Relaxed structures: P21/c Bi2O3(010) on C2/c GdNbO4(010)

2 cells of Bi2O3(010) on 3 of GdNbO4(010), with [101] along [102]; the film is strained by +3.2% and −2.4% in the plane and +0.6% along its normal. The learned potential PET-MAD placed the film on the substrate, for up to three pairs of terminations. DFT then relaxed up to 6 Å on each side of the interface, with the rest of the substrate held and the rest of the film rigid, and the same atoms of each slab alone.

The interface (40 Bi, 24 Gd, 24 Nb and 156 O atoms), relaxed in r2SCAN+rVV10:
244
Lattice="5.4927 5.3099 0 -9.7922 5.3099 0 0 0 56" pbc="T T F"
O -4.947 4.219 6.962
O 0.148 4.219 6.962
O -6.989 6.413 6.961
O -1.894 6.413 6.961
O 3.201 6.413 6.961
O -4.549 9.529 6.962
Gd -3.622 2.656 7.948
Gd 1.473 2.656 7.948
Gd -3.224 7.966 7.948
Nb -5.971 5.312 8.007
Nb -0.876 5.312 8.007
Nb 4.219 5.312 8.007
O -0.046 1.275 8.827
O -7.194 4.035 8.823
O -2.099 4.035 8.823
O 2.996 4.035 8.823
O -4.743 6.585 8.827
O 0.352 6.585 8.827
O -4.59 3.988 9.639
O 0.505 3.988 9.639
O -7.348 6.632 9.638
O -2.253 6.632 9.638
O 2.842 6.632 9.638
O -4.192 9.298 9.639
Nb -8.519 5.311 10.409
Nb -3.424 5.311 10.409
Nb 1.671 5.312 10.409
Gd -1.073 2.656 10.652
Gd -5.771 7.965 10.652
Gd -0.675 7.966 10.652
O 0.057 0.846 11.528
O -7.301 4.465 11.525
O -2.206 4.465 11.525
O 2.889 4.465 11.525
O -4.641 6.155 11.528
O 0.454 6.156 11.528
O -2.429 1.815 12.402
O -4.816 3.495 12.402
O 0.279 3.495 12.402
O -7.126 7.125 12.402
O -2.031 7.125 12.402
O -4.418 8.805 12.402
Gd -5.971 5.31 13.297
Gd -0.876 5.31 13.297
Gd 4.219 5.31 13.297
Nb -3.622 2.655 13.543
Nb 1.473 2.655 13.543
Nb -3.225 7.965 13.543
O 0.322 1.356 14.364
O -2.472 3.954 14.364
O 2.623 3.954 14.364
O -4.375 6.666 14.364
O 0.72 6.666 14.364
O -2.074 9.264 14.364
O -2.226 1.356 15.069
O -5.019 3.954 15.069
O 0.076 3.954 15.069
O -6.923 6.665 15.069
O -1.828 6.666 15.069
O -4.621 9.264 15.069
Nb -1.075 2.655 15.89
Nb -5.772 7.965 15.89
Nb -0.677 7.965 15.89
Gd -8.518 5.31 16.137
Gd -3.424 5.31 16.137
Gd 1.671 5.31 16.137
O 0.119 1.815 17.032
O -2.268 3.495 17.032
O 2.826 3.495 17.032
O -4.579 7.125 17.032
O 0.517 7.125 17.032
O -1.871 8.805 17.032
O -4.777 4.47 17.909
O 0.318 4.47 17.909
O -7.165 6.15 17.909
O -2.07 6.15 17.909
O 3.025 6.15 17.909
O -4.38 9.78 17.909
Gd -3.622 2.655 18.804
Gd 1.473 2.655 18.804
Gd -3.225 7.965 18.804
Nb -5.971 5.31 19.051
Nb -0.876 5.31 19.051
Nb 4.219 5.31 19.051
O -0.123 1.299 19.872
O -7.122 4.01 19.872
O -2.027 4.011 19.872
O 3.068 4.011 19.872
O -4.82 6.609 19.872
O 0.275 6.609 19.872
O -4.574 4.011 20.576
O 0.521 4.011 20.576
O -7.368 6.609 20.576
O -2.273 6.609 20.576
O 2.822 6.609 20.576
O -4.176 9.321 20.576
Nb -8.518 5.31 21.397
Nb -3.424 5.31 21.397
Nb 1.671 5.31 21.397
Gd -1.075 2.655 21.644
Gd -5.772 7.965 21.644
Gd -0.677 7.965 21.644
O 0.08 0.84 22.539
O -7.325 4.47 22.539
O -2.23 4.47 22.539
O 2.865 4.47 22.539
O -4.617 6.15 22.539
O 0.478 6.15 22.539
O 0.265 3.516 23.427
O -7.138 7.112 23.406
O -2.018 7.093 23.407
O -4.397 8.821 23.377
O -2.434 1.837 23.457
O -4.813 3.484 23.487
Gd -5.961 5.292 24.304
Gd 4.213 5.332 24.278
Gd -0.888 5.303 24.372
Nb 1.454 2.65 24.538
Nb -3.217 7.951 24.518
Nb -3.613 2.654 24.641
O 0.297 1.358 25.332
O 2.686 3.919 25.327
O -4.449 6.706 25.288
O -2.441 3.946 25.435
O 0.676 6.671 25.412
O -1.996 9.198 25.354
O -4.545 9.357 25.992
O -6.969 6.586 26.061
O -2.003 6.673 26.12
O -2.283 1.358 26.167
O 0.189 3.896 26.166
O -4.923 3.907 26.274
Nb -5.758 7.998 26.675
Nb -0.758 7.928 26.916
Nb -1.031 2.626 26.976
Gd -8.513 5.298 27.028
Gd 1.769 5.263 27.224
Gd -3.455 5.295 27.345
O -4.551 7.253 27.844
O 2.947 3.417 27.93
O 0.032 1.581 28.034
O 0.055 6.681 28.026
O -1.7 9.027 28.04
O -2.01 3.675 28.127
O 2.644 5.742 29.285
O -4.274 5.403 29.62
Bi -5.954 6.917 29.809
Bi -3.982 2.216 29.929
O -4.936 8.544 30.642
Bi -0.43 4.383 30.914
O 2.014 3.228 31.027
Bi -7.958 4.368 31.053
O -2.578 3.317 31.21
Bi 3.457 4.822 31.205
O -5.583 3.363 31.285
O 1.014 6.135 31.534
O 0.448 0.536 31.728
O -1.718 5.904 31.697
O -6.54 5.99 31.725
Bi -3.881 4.939 31.755
Bi 1.577 2.091 32.77
O -0.183 3.483 32.805
Bi -0.533 7.372 32.873
O -2.406 8.676 32.895
O 3.617 3.607 33.612
O -4.001 3.457 33.705
Bi -2.273 2.059 33.799
Bi -4.526 7.482 33.802
Bi -7.909 4.847 34.978
Bi -0.282 4.827 34.985
O -5.66 5.952 34.954
O 1.991 5.953 34.962
O -0.657 0.724 35.079
O -2.806 6.034 35.079
O -1.781 3.245 35.542
O -3.931 8.555 35.542
O 1.066 3.344 35.709
Bi -4.309 4.441 35.669
Bi 3.333 4.441 35.669
O -1.084 8.654 35.709
Bi -0.143 1.857 36.826
Bi -2.293 7.166 36.826
O -8.188 5.811 36.952
O -0.545 5.811 36.952
O -4.363 5.809 37.723
O 3.279 5.809 37.723
Bi -6.114 7.163 37.849
Bi 1.529 7.163 37.849
O -2.756 3.339 38.969
Bi -8.131 4.444 39.008
Bi -0.488 4.444 39.008
O -4.906 8.649 38.969
O -5.602 3.246 39.135
O 2.04 3.246 39.135
O -6.629 6.034 39.597
O 1.014 6.034 39.597
Bi -4.088 4.834 39.725
Bi 3.555 4.834 39.725
O 0.318 0.618 39.766
O -1.832 5.927 39.766
Bi 1.531 2.112 40.881
Bi -0.619 7.422 40.881
O -0.226 3.463 41.009
O -2.376 8.773 41.009
O -4.046 3.462 41.775
O -6.196 8.771 41.775
Bi -2.289 2.11 41.904
Bi -4.439 7.42 41.904
O -5.65 5.928 43.023
O 1.992 5.928 43.023
Bi -7.912 4.835 43.057
Bi -0.269 4.835 43.057
O -0.657 0.724 43.187
O -2.806 6.034 43.187
O -1.781 3.245 43.651
O -3.931 8.555 43.651
O 1.066 3.344 43.817
Bi -4.309 4.441 43.778
Bi 3.333 4.441 43.778
O -1.084 8.654 43.817
Bi -0.116 1.857 44.915
Bi -2.266 7.167 44.915
O -8.185 5.838 45.026
O -0.543 5.839 45.026
O -4.356 5.795 45.957
O 3.287 5.795 45.957
Bi -6.199 7.15 46.028
Bi 1.444 7.15 46.028
O -2.844 3.405 47.075
O -4.994 8.715 47.075
Bi -0.578 4.308 47.218
Bi -2.728 9.618 47.218
O -5.581 3.145 47.293
O 2.061 3.145 47.293
O -6.633 5.903 47.671
O 1.009 5.903 47.671
Bi -4.183 4.877 47.835
Bi 3.459 4.877 47.835
O 0.288 0.57 47.963
O -1.861 5.88 47.963
Bi 1.393 2.035 49.004
Bi -0.757 7.345 49.004
O -0.195 3.373 49.079
O -2.345 8.683 49.079

The strained slab of P21/c Bi2O3(010) alone (40 Bi and 60 O atoms), relaxed in r2SCAN+rVV10:
100
Lattice="5.4927 5.3099 0 -9.7922 5.3099 0 0 0 33.6" pbc="T T F"
O -4.398 5.893 7.098
O 3.245 5.893 7.098
Bi -5.979 7.246 7.179
Bi 1.663 7.246 7.179
O -2.715 3.39 8.22
O -4.865 8.7 8.22
Bi -8.037 4.399 8.329
Bi -0.394 4.399 8.329
O -5.564 3.353 8.495
O 2.079 3.353 8.495
O -6.636 6.121 8.886
O 1.006 6.121 8.886
Bi -4.001 4.968 8.955
Bi 3.642 4.968 8.955
O 0.422 0.57 9.069
O -1.728 5.88 9.069
Bi 1.614 2.122 10.142
Bi -0.535 7.432 10.142
O -0.212 3.477 10.196
O -2.362 8.787 10.197
O -4.025 3.435 11.143
O -6.174 8.745 11.143
Bi -2.311 2.108 11.249
Bi -4.46 7.418 11.249
Bi -7.903 4.84 12.411
Bi -0.26 4.84 12.411
O -5.638 5.925 12.351
O 2.005 5.925 12.351
O -0.644 0.717 12.514
O -2.794 6.027 12.514
O -1.769 3.238 12.978
O -3.918 8.548 12.978
O 1.078 3.337 13.144
Bi -4.297 4.433 13.105
Bi 3.346 4.433 13.105
O -1.072 8.647 13.144
Bi -0.131 1.849 14.262
Bi -2.281 7.159 14.262
O -8.175 5.804 14.387
O -0.533 5.804 14.387
O -4.351 5.802 15.159
O 3.292 5.802 15.159
Bi -6.101 7.156 15.285
Bi 1.541 7.156 15.285
O -2.744 3.332 16.404
Bi -8.118 4.437 16.443
Bi -0.476 4.437 16.443
O -4.894 8.642 16.404
O -5.59 3.239 16.57
O 2.052 3.239 16.57
O -6.616 6.027 17.032
O 1.026 6.027 17.032
O 0.33 0.61 17.201
Bi -4.076 4.827 17.161
Bi 3.567 4.827 17.161
O -1.819 5.92 17.201
Bi 1.543 2.105 18.317
Bi -0.607 7.415 18.317
O -0.214 3.456 18.445
O -2.364 8.766 18.445
O -4.034 3.454 19.21
O -6.183 8.764 19.21
Bi -2.277 2.103 19.34
Bi -4.427 7.413 19.34
Bi -7.9 4.827 20.492
Bi -0.257 4.828 20.492
O -5.638 5.921 20.458
O 2.005 5.921 20.458
O -0.644 0.717 20.623
O -2.794 6.027 20.623
O -1.769 3.238 21.086
O -3.918 8.548 21.086
Bi -4.297 4.433 21.213
Bi 3.346 4.433 21.213
O 1.078 3.337 21.253
O -1.072 8.647 21.253
Bi -0.104 1.849 22.35
Bi -2.254 7.16 22.35
O -8.173 5.831 22.462
O -0.531 5.831 22.462
O -4.344 5.788 23.393
O 3.299 5.788 23.393
Bi -6.187 7.143 23.463
Bi 1.456 7.143 23.463
O -2.831 3.397 24.51
O -4.981 8.707 24.51
O -5.569 3.137 24.728
O 2.073 3.137 24.728
Bi -0.566 4.301 24.653
Bi -2.716 9.611 24.653
O -6.621 5.896 25.107
O 1.021 5.896 25.107
Bi -4.171 4.869 25.271
Bi 3.471 4.869 25.271
O 0.301 0.563 25.398
O -1.849 5.873 25.398
Bi 1.405 2.027 26.439
Bi -0.745 7.337 26.439
O -0.183 3.366 26.514
O -2.333 8.675 26.514
